Relaxed surfaces of SnZr3 (Pm-3m)

Miller indices refer to the conventional cell with roughly a = 4.5 Å. A slab's termination, or an adsorbate's site, needn't be the most stable one. Unless it was free, the lattice is the bulk crystal's, which may come from another functional.

A (111) slab (6 Sn and 18 Zr atoms), relaxed in r2SCAN:
24
Lattice="6.3184 0 0 3.1592 5.4719 0 0 0 27.8975" pbc="T T F"
Sn 6.318 3.648 7.327
Zr 1.617 0.934 7.622
Zr 4.701 0.934 7.622
Zr 3.159 3.604 7.622
Sn 3.159 1.824 10.109
Zr 6.318 1.814 10.067
Zr 4.73 4.565 10.067
Zr 7.907 4.565 10.067
Sn 0 0 12.657
Zr 4.748 2.741 12.662
Zr 7.889 2.741 12.662
Zr 6.318 5.462 12.662
Zr 1.571 0.907 15.236
Zr 4.748 0.907 15.236
Sn 6.318 3.648 15.241
Zr 3.159 3.658 15.236
Sn 3.159 1.824 17.788
Zr 6.318 1.834 17.83
Zr 4.748 4.555 17.83
Zr 7.889 4.555 17.83
Zr 3.159 0.043 20.276
Zr 1.617 2.714 20.276
Zr 4.701 2.714 20.276
Sn 0 0 20.571

A (100) slab (3 Sn and 9 Zr atoms), relaxed in r2SCAN with the first 4 atoms held:
12
Lattice="4.4678 0 0 0 4.4678 0 0 0 26.1695" pbc="T T F"
Sn 0 0 11.968
Zr 2.234 2.234 11.968
Zr 2.234 0 14.202
Zr 0 2.234 14.202
Sn 0 0 7.499
Zr 2.234 2.234 7.53
Zr 2.234 0 9.747
Zr 0 2.234 9.747
Sn 0 0 16.419
Zr 2.234 2.234 16.424
Zr 2.234 0 18.54
Zr 0 2.234 18.54

A (311) slab (8 Sn and 24 Zr atoms), relaxed in r2SCAN with the first 12 atoms held:
32
Lattice="6.3184 0 0 3.1592 10.4779 0 0 0 25.7768" pbc="T T F"
Zr 1.58 1.429 11.541
Zr 4.739 1.429 11.541
Sn 3.159 6.668 11.541
Zr 6.318 6.668 11.541
Zr 3.159 3.81 12.888
Sn 6.318 3.81 12.888
Zr 4.739 9.049 12.888
Zr 7.898 9.049 12.888
Sn 3.159 0.953 14.235
Zr 6.318 0.953 14.235
Zr 4.739 6.192 14.235
Zr 7.898 6.192 14.235
Zr 4.771 10.045 7.792
Zr 7.866 10.045 7.792
Sn 6.318 2.01 8.736
Zr 3.159 1.805 8.907
Zr 4.733 7.21 8.977
Zr 7.903 7.21 8.977
Zr 1.554 4.283 10.245
Zr 4.764 4.283 10.245
Zr 3.159 9.543 10.262
Sn 6.318 9.522 10.287
Zr 1.583 3.34 15.519
Zr 4.736 3.34 15.519
Zr 6.318 8.505 15.636
Sn 3.159 8.528 15.711
Zr 1.592 0.479 16.833
Zr 4.727 0.479 16.833
Sn 6.318 5.72 16.939
Zr 3.159 5.634 16.96
Zr 6.318 3.019 18.035
Sn 3.159 2.793 18.216

A (211) slab (14 Sn and 42 Zr atoms), relaxed in r2SCAN:
56
Lattice="6.3184 0 0 0 15.477 0 0 0 27.7678" pbc="T T F"
Zr 1.62 0.125 7.837
Zr 4.698 0.125 7.837
Sn 0 2.678 8.286
Sn 0 10.5 8.427
Zr 3.159 2.51 8.553
Zr 3.159 10.267 8.552
Zr 1.518 5.149 9.375
Zr 4.8 5.149 9.375
Zr 1.609 12.966 9.426
Zr 4.709 12.966 9.426
Sn 3.159 7.721 10.078
Zr 0 7.815 10.063
Zr 0 0.044 10.343
Sn 3.159 0.016 10.393
Zr 1.577 2.627 11.16
Zr 4.741 2.627 11.16
Zr 1.603 10.31 11.151
Zr 4.715 10.31 11.151
Sn 0 5.204 12.005
Zr 3.159 5.188 11.992
Sn 0 12.893 12.108
Zr 3.159 12.87 12.153
Zr 1.57 7.762 12.871
Zr 4.749 7.762 12.871
Zr 1.572 15.469 13.071
Zr 4.746 15.469 13.071
Zr 0 2.579 13.884
Sn 3.159 2.579 13.884
Zr 0 10.318 13.884
Sn 3.159 10.318 13.884
Zr 1.572 5.167 14.697
Zr 4.746 5.167 14.697
Zr 1.57 12.874 14.897
Zr 4.749 12.874 14.897
Zr 3.159 7.766 15.615
Sn 0 7.743 15.66
Sn 0 15.432 15.763
Zr 3.159 15.448 15.776
Zr 1.577 2.532 16.608
Zr 4.741 2.532 16.608
Zr 1.603 10.326 16.617
Zr 4.715 10.326 16.617
Zr 0 5.115 17.425
Sn 3.159 5.143 17.375
Zr 0 12.821 17.705
Sn 3.159 12.915 17.69
Zr 1.609 7.67 18.342
Zr 4.709 7.67 18.342
Zr 1.518 0.01 18.393
Zr 4.8 0.01 18.393
Zr 3.159 2.649 19.215
Zr 3.159 10.369 19.216
Sn 0 10.136 19.341
Sn 0 2.481 19.482
Zr 1.62 5.034 19.931
Zr 4.698 5.034 19.931

A (211) slab (7 Sn and 21 Zr atoms), relaxed in r2SCAN with the first 12 atoms held:
28
Lattice="6.3184 0 0 0 7.7385 0 0 0 26.8558" pbc="T T F"
Zr 1.58 2.579 11.148
Zr 4.739 2.579 11.148
Sn 0 5.159 12.06
Zr 3.159 5.159 12.06
Zr 1.58 0 12.972
Zr 4.739 0 12.972
Zr 0 2.579 13.884
Sn 3.159 2.579 13.884
Zr 1.58 5.159 14.796
Zr 4.739 5.159 14.796
Sn 0 0 15.708
Zr 3.159 0 15.708
Zr 1.612 0.107 7.76
Zr 4.707 0.107 7.76
Sn 0 2.657 8.287
Zr 3.159 2.491 8.47
Zr 1.558 5.171 9.374
Zr 4.761 5.171 9.374
Zr 0 0.009 10.275
Sn 3.159 7.727 10.301
Zr 1.588 2.586 16.578
Zr 4.73 2.586 16.578
Zr 0 5.091 17.637
Sn 3.159 5.18 17.591
Zr 1.561 7.734 18.346
Zr 4.757 7.734 18.346
Zr 3.159 2.657 19.128
Sn 0 2.469 19.332

A (221) slab (14 Sn and 42 Zr atoms), relaxed in r2SCAN:
56
Lattice="6.3184 0 0 0 18.9553 0 0 0 25.4249" pbc="T T F"
Sn 3.159 17.796 7.529
Zr 0 17.848 7.682
Zr 1.539 15.34 8.396
Zr 4.78 15.34 8.396
Zr 1.64 5.778 8.456
Zr 4.679 5.778 8.456
Sn 0 12.596 8.781
Sn 3.159 3.157 8.873
Zr 0 3.177 9.07
Zr 3.159 12.629 9.109
Zr 1.554 0.508 9.691
Zr 4.764 0.508 9.691
Zr 1.588 10.061 9.758
Zr 4.73 10.061 9.758
Sn 3.159 7.428 10.477
Sn 0 16.851 10.533
Zr 0 7.352 10.568
Zr 3.159 16.842 10.568
Zr 1.587 4.747 11.249
Zr 4.731 4.747 11.249
Zr 1.586 14.203 11.245
Zr 4.732 14.203 11.245
Sn 0 2.109 11.925
Zr 3.159 2.085 11.915
Zr 0 11.547 11.902
Sn 3.159 11.567 11.943
Zr 1.58 8.951 12.712
Zr 4.739 8.951 12.712
Zr 1.58 18.429 12.712
Zr 4.739 18.429 12.712
Sn 0 6.335 13.482
Zr 3.159 6.355 13.523
Zr 0 15.817 13.51
Sn 3.159 15.793 13.5
Zr 1.573 3.699 14.18
Zr 4.745 3.699 14.18
Zr 1.572 13.155 14.176
Zr 4.747 13.155 14.176
Zr 0 1.061 14.857
Sn 3.159 1.051 14.892
Sn 0 10.475 14.948
Zr 3.159 10.55 14.857
Zr 1.571 7.842 15.667
Zr 4.748 7.842 15.667
Zr 1.605 17.394 15.734
Zr 4.714 17.394 15.734
Zr 0 5.274 16.316
Zr 3.159 14.726 16.355
Sn 3.159 5.306 16.643
Sn 0 14.746 16.552
Zr 1.621 2.562 17.029
Zr 4.698 2.562 17.029
Zr 1.52 12.124 16.969
Zr 4.799 12.124 16.969
Zr 3.159 0.054 17.743
Sn 0 0.107 17.896

A (311) slab (8 Sn and 24 Zr atoms), relaxed in r2SCAN:
32
Lattice="6.3184 0 0 3.1592 10.4779 0 0 0 24.4297" pbc="T T F"
Sn 6.318 0.194 7.574
Zr 3.159 0.009 7.771
Zr 1.637 5.332 7.778
Zr 4.682 5.332 7.778
Zr 3.159 7.755 8.682
Sn 6.318 7.659 8.783
Zr 1.602 2.501 8.869
Zr 4.716 2.501 8.869
Sn 3.159 4.814 10.267
Zr 6.318 4.815 10.293
Zr 4.746 9.957 10.252
Zr 7.891 9.957 10.252
Zr 3.159 1.831 11.47
Sn 6.318 1.917 11.492
Zr 4.731 7.206 11.512
Zr 7.905 7.206 11.512
Zr 1.587 4.224 12.918
Zr 4.731 4.224 12.918
Sn 6.318 9.513 12.938
Zr 3.159 9.6 12.96
Zr 6.318 6.616 14.137
Zr 1.572 1.473 14.178
Zr 4.746 1.473 14.178
Sn 3.159 6.616 14.163
Sn 6.318 3.771 15.646
Zr 4.716 8.93 15.561
Zr 7.921 8.93 15.561
Zr 3.159 3.675 15.748
Zr 6.318 0.944 16.659
Zr 4.682 6.098 16.652
Zr 7.955 6.098 16.652
Sn 3.159 0.758 16.856

A (221) slab (7 Sn and 21 Zr atoms), relaxed in r2SCAN with the first 12 atoms held:
28
Lattice="6.3184 0 0 3.1592 9.4777 0 0 0 24.6803" pbc="T T F"
Zr 3.159 8.425 10.479
Sn 6.318 8.425 10.479
Zr 4.739 5.792 11.223
Zr 7.898 5.792 11.223
Sn 3.159 3.159 11.968
Zr 6.318 3.159 11.968
Zr 1.58 0.527 12.712
Zr 4.739 0.527 12.712
Sn 3.159 7.372 13.457
Zr 6.318 7.372 13.457
Zr 1.58 4.739 14.202
Zr 4.739 4.739 14.202
Sn 3.159 9.391 7.49
Zr 6.318 9.464 7.673
Zr 4.778 6.907 8.35
Zr 7.859 6.907 8.35
Sn 6.318 4.203 8.84
Zr 3.159 4.185 9.065
Zr 1.594 1.587 9.706
Zr 4.724 1.587 9.706
Zr 3.159 2.137 14.866
Sn 6.318 2.045 14.971
Zr 4.738 8.885 15.622
Zr 7.898 8.885 15.622
Zr 3.159 6.305 16.306
Sn 6.318 6.366 16.599
Zr 1.518 3.706 16.98
Zr 4.801 3.706 16.98

A (110) slab (10 Sn and 30 Zr atoms), relaxed in r2SCAN:
40
Lattice="6.3184 0 0 0 8.9356 0 0 0 30.7961" pbc="T T F"
Sn 0 0 7.572
Zr 3.159 0 7.681
Zr 1.604 2.141 9.112
Zr 4.715 2.141 9.112
Zr 1.604 6.795 9.112
Zr 4.715 6.795 9.112
Sn 3.159 4.468 10.536
Zr 0 0 10.738
Sn 3.159 0 10.705
Zr 0 4.468 10.727
Zr 1.581 2.272 12.225
Zr 4.738 2.272 12.225
Zr 1.581 6.664 12.225
Zr 4.738 6.664 12.225
Sn 0 0 13.821
Zr 3.159 0 13.817
Sn 0 4.468 13.835
Zr 3.159 4.468 13.828
Zr 1.58 2.234 15.398
Zr 4.739 2.234 15.398
Zr 1.58 6.702 15.398
Zr 4.739 6.702 15.398
Zr 0 0 16.968
Sn 3.159 0 16.961
Zr 0 4.468 16.98
Sn 3.159 4.468 16.975
Zr 1.578 2.196 18.571
Zr 4.74 2.196 18.571
Zr 1.578 6.739 18.571
Zr 4.74 6.739 18.571
Zr 3.159 0 20.069
Sn 0 4.468 20.091
Zr 3.159 4.468 20.058
Sn 0 0 20.26
Zr 1.556 2.327 21.684
Zr 4.763 2.327 21.684
Zr 1.556 6.608 21.684
Zr 4.763 6.608 21.684
Zr 0 4.468 23.115
Sn 3.159 4.468 23.224

A (310) slab (16 Sn and 48 Zr atoms), relaxed in r2SCAN:
64
Lattice="8.9356 0 0 0 14.1285 0 0 0 26.3028" pbc="T T F"
Sn 0 0.024 7.767
Zr 0 7.009 7.808
Zr 2.17 5.006 8.442
Zr 6.766 5.006 8.442
Zr 2.087 11.94 8.378
Zr 6.849 11.94 8.378
Sn 0 9.867 8.873
Sn 4.468 10.058 8.873
Zr 0 2.9 8.956
Zr 4.468 2.917 9.139
Zr 2.322 7.895 9.521
Zr 6.613 7.895 9.521
Zr 2.247 0.797 9.646
Zr 6.689 0.797 9.646
Sn 4.468 5.728 10.283
Zr 4.468 12.788 10.344
Sn 0 5.677 10.41
Zr 0 12.617 10.46
Zr 2.261 3.527 11.097
Zr 6.675 3.527 11.097
Zr 2.203 10.587 11.081
Zr 6.733 10.587 11.081
Sn 0 1.427 11.722
Zr 0 8.509 11.701
Zr 4.468 8.496 11.738
Sn 4.468 1.394 11.769
Zr 2.271 6.42 12.405
Zr 6.665 6.42 12.405
Zr 2.18 13.412 12.421
Zr 6.756 13.412 12.421
Zr 4.468 4.255 13.138
Sn 4.468 11.351 13.086
Zr 0 4.222 13.165
Sn 0 11.254 13.217
Zr 2.197 2.057 13.898
Zr 6.739 2.057 13.898
Zr 2.288 9.194 13.882
Zr 6.647 9.194 13.882
Sn 0 7.083 14.533
Sn 4.468 7.05 14.581
Zr 0 14.11 14.565
Zr 4.468 14.097 14.601
Zr 2.207 4.95 15.205
Zr 6.729 4.95 15.205
Zr 2.265 12.019 15.222
Zr 6.671 12.019 15.222
Zr 4.468 9.989 15.843
Sn 4.468 2.8 15.893
Sn 0 2.749 16.02
Zr 0 9.817 15.959
Zr 2.221 7.68 16.657
Zr 6.715 7.68 16.657
Zr 2.145 0.583 16.782
Zr 6.79 0.583 16.782
Zr 0 5.56 17.164
Zr 4.468 5.577 17.347
Sn 0 12.548 17.43
Sn 4.468 12.739 17.43
Zr 2.298 3.471 17.86
Zr 6.638 3.471 17.86
Zr 2.381 10.666 17.925
Zr 6.555 10.666 17.925
Zr 4.468 1.468 18.495
Sn 4.468 8.453 18.536
